Relaxed surfaces of NbCu3S4 (I-4)

Miller indices refer to the conventional cell with roughly a = 5.5 Å, c = 10.5 Å. A slab's termination, or an adsorbate's site, needn't be the most stable one. Unless it was free, the lattice is the bulk crystal's, which may come from another functional.

A (001) slab (18 Cu, 6 Nb and 24 S atoms), relaxed in r2SCAN with the first 18 atoms held:
48
Lattice="7.8604 0 0 0 7.8604 0 0 0 30.4044" pbc="T T F"
Cu 5.895 1.965 12.598
Cu 1.965 5.895 12.598
S 7.832 1.918 13.919
S 3.958 2.012 13.919
S 3.902 5.849 13.919
S 0.028 5.942 13.919
Nb 0 0 15.202
Cu 1.965 1.965 15.176
Cu 5.895 1.965 15.229
Nb 3.93 3.93 15.202
Cu 1.965 5.895 15.229
Cu 5.895 5.895 15.176
S 1.918 0.028 16.486
S 2.012 3.902 16.486
S 5.849 3.958 16.486
S 5.942 7.832 16.486
Cu 1.965 1.965 17.806
Cu 5.895 5.895 17.806
S 3.908 1.879 8.81
S 0.022 2.051 8.81
S 0.01 5.791 8.752
S 3.92 5.999 8.752
Cu 5.895 1.965 9.913
Cu 5.895 5.895 9.855
Cu 1.965 1.965 10.039
Cu 1.965 5.895 9.987
Nb 0.012 3.94 10.086
Nb 3.918 7.851 10.086
S 5.892 0 11.37
S 1.951 3.94 11.351
S 5.898 3.93 11.37
S 1.979 7.851 11.351
Cu 5.895 5.895 12.54
Cu 5.895 1.965 17.868
S 0.001 1.967 19.032
S 3.929 1.963 19.032
S 3.94 5.909 19.057
S 7.851 5.882 19.057
Nb 7.851 3.942 20.318
Nb 3.94 7.849 20.318
Cu 1.965 5.895 20.368
Cu 5.895 5.895 20.416
Cu 1.965 1.965 20.493
Cu 5.895 1.965 20.55
S 1.879 3.951 21.596
S 2.052 7.839 21.596
S 5.999 3.94 21.652
S 5.792 7.851 21.652

A (100) slab (12 Cu, 4 Nb and 16 S atoms), relaxed in r2SCAN:
32
Lattice="5.5581 0 0 0 10.4163 0 0 0 25.8699" pbc="T T F"
S 4.169 1.264 7.467
S 1.415 9.064 7.47
Cu 2.824 10.282 8.735
Nb 0.071 10.378 8.695
Cu 2.9 5.682 9.026
Cu 3.368 2.229 9.342
S 4.244 4.18 9.942
S 1.385 1.303 10.09
S 4.286 9.062 10.092
S 1.474 6.648 10.398
Cu 0.107 10.383 11.485
Cu 0.069 5.197 11.577
Nb 2.855 5.205 11.583
Cu 5.377 7.81 11.641
S 4.124 1.183 12.854
S 1.488 3.861 12.851
S 4.213 6.391 13.016
S 1.292 9.069 13.019
Cu 2.96 2.602 14.229
Cu 2.71 10.406 14.292
Nb 5.482 10.413 14.286
Cu 2.672 5.175 14.385
S 1.305 1.44 15.472
S 4.051 3.854 15.778
S 1.395 6.512 15.78
S 4.093 9.388 15.928
Cu 4.969 7.438 16.528
Cu 5.437 0.474 16.844
Cu 5.513 5.074 17.134
Nb 2.708 5.17 17.175
S 1.364 3.856 18.4
S 4.168 6.472 18.403

A (001) slab (9 Cu, 3 Nb and 12 S atoms), relaxed in r2SCAN with the first 8 atoms held:
24
Lattice="5.5581 0 0 0 5.5581 0 0 0 29.084" pbc="T T F"
S 4.155 1.442 12.598
S 1.403 4.116 12.598
Cu 2.779 0 13.855
Cu 0 2.779 13.908
Nb 2.779 2.779 13.882
S 1.442 1.403 15.166
S 4.116 4.155 15.166
Cu 2.779 0 16.486
S 4.223 1.314 7.477
S 1.335 4.244 7.477
Cu 0 2.779 8.642
Cu 2.779 0 8.662
Nb 0 0 8.777
S 1.392 1.372 10.046
S 4.166 4.186 10.046
Cu 0 2.779 11.183
Cu 0 2.779 16.482
S 4.175 1.387 17.726
S 1.383 4.171 17.726
Nb 0 0 19.003
Cu 2.779 0 19.156
Cu 0 2.779 19.157
S 1.321 1.32 20.318
S 4.238 4.239 20.318

A (103) slab (12 Cu, 4 Nb and 16 S atoms), relaxed in r2SCAN with the first 13 atoms held:
32
Lattice="5.5581 0 0 -2.7791 9.8302 0 0 0 27.2291" pbc="T T F"
Cu 2.779 6.898 11.416
S 1.442 8.787 11.793
Cu 2.779 0.791 12.13
Nb 0 0.805 12.153
S 4.182 2.618 12.533
S -1.442 6.408 13.279
Cu 2.779 8.292 13.648
S 1.376 0.351 13.95
Cu 2.779 2.184 14.361
S 1.442 4.074 14.738
Cu 0 5.907 15.075
Nb 2.779 5.921 15.097
S 1.403 7.735 15.478
S 1.421 6.085 7.525
S 4.35 3.768 8.724
Cu 2.919 5.539 9.085
Nb 0.083 5.618 9.233
S -1.359 7.37 9.696
S 1.346 1.154 10.347
Cu 0.185 3.048 10.346
S 1.422 5.001 11.118
Cu -0.544 4.679 12.152
S 4.06 1.721 16.287
Cu 2.691 3.596 16.629
Cu -0.515 7.672 16.717
S -1.399 5.506 16.921
S -1.495 9.212 17.919
Nb 2.718 1.288 18.106
Cu -0.076 1.353 18.119
S 1.374 3.095 18.458
Cu 0.094 8.915 19.417
S 4.129 0.821 19.914

A (105) slab (18 Cu, 6 Nb and 24 S atoms), relaxed in r2SCAN with the first 19 atoms held:
48
Lattice="5.5581 0 0 -2.7791 14.8393 0 0 0 27.8899" pbc="T T F"
S 4.182 0.153 11.759
Cu 2.779 10.698 12.026
S 1.442 6.347 12.258
S -1.403 12.489 12.697
Cu 0 8.077 12.952
Nb 2.779 8.086 12.977
S 4.116 3.72 13.242
Cu 0 14.204 13.464
S 1.403 9.788 13.709
Cu 2.779 5.493 13.977
S 1.442 1.142 14.208
S 4.155 7.285 14.648
Cu 0 2.872 14.902
Nb 2.779 2.881 14.927
S 1.337 13.354 15.193
Cu 0 9 15.415
S 1.403 4.584 15.66
Cu 2.779 0.288 15.928
S -1.337 10.777 16.159
S 1.4 4.494 7.51
S 4.341 2.033 8.322
Cu 2.94 3.73 8.914
Nb 0.089 3.747 9.148
S -1.428 14.107 9.339
S 4.221 5.438 9.844
Cu 0.05 1.038 9.914
Cu 2.629 9.755 9.89
S 1.433 11.569 10.19
S 1.417 2.804 10.885
Cu -0.029 13.273 10.962
Nb 2.8 13.292 10.991
S -1.435 8.867 11.228
Cu 2.835 4.557 11.376
Cu -0.077 2 12.384
S 4.16 2.106 16.615
Cu -0.506 4.273 16.877
Nb 0 12.52 16.893
Cu 2.782 12.537 16.924
S 1.323 8.097 17.149
S -1.359 14.227 17.597
Cu 0.03 9.936 17.878
S 4.083 5.488 18.408
S 1.369 11.715 18.535
Nb -0.032 7.36 18.863
Cu 2.736 7.439 18.906
S -1.353 9.071 19.536
Cu 0.108 4.996 19.862
S 1.375 6.637 20.584
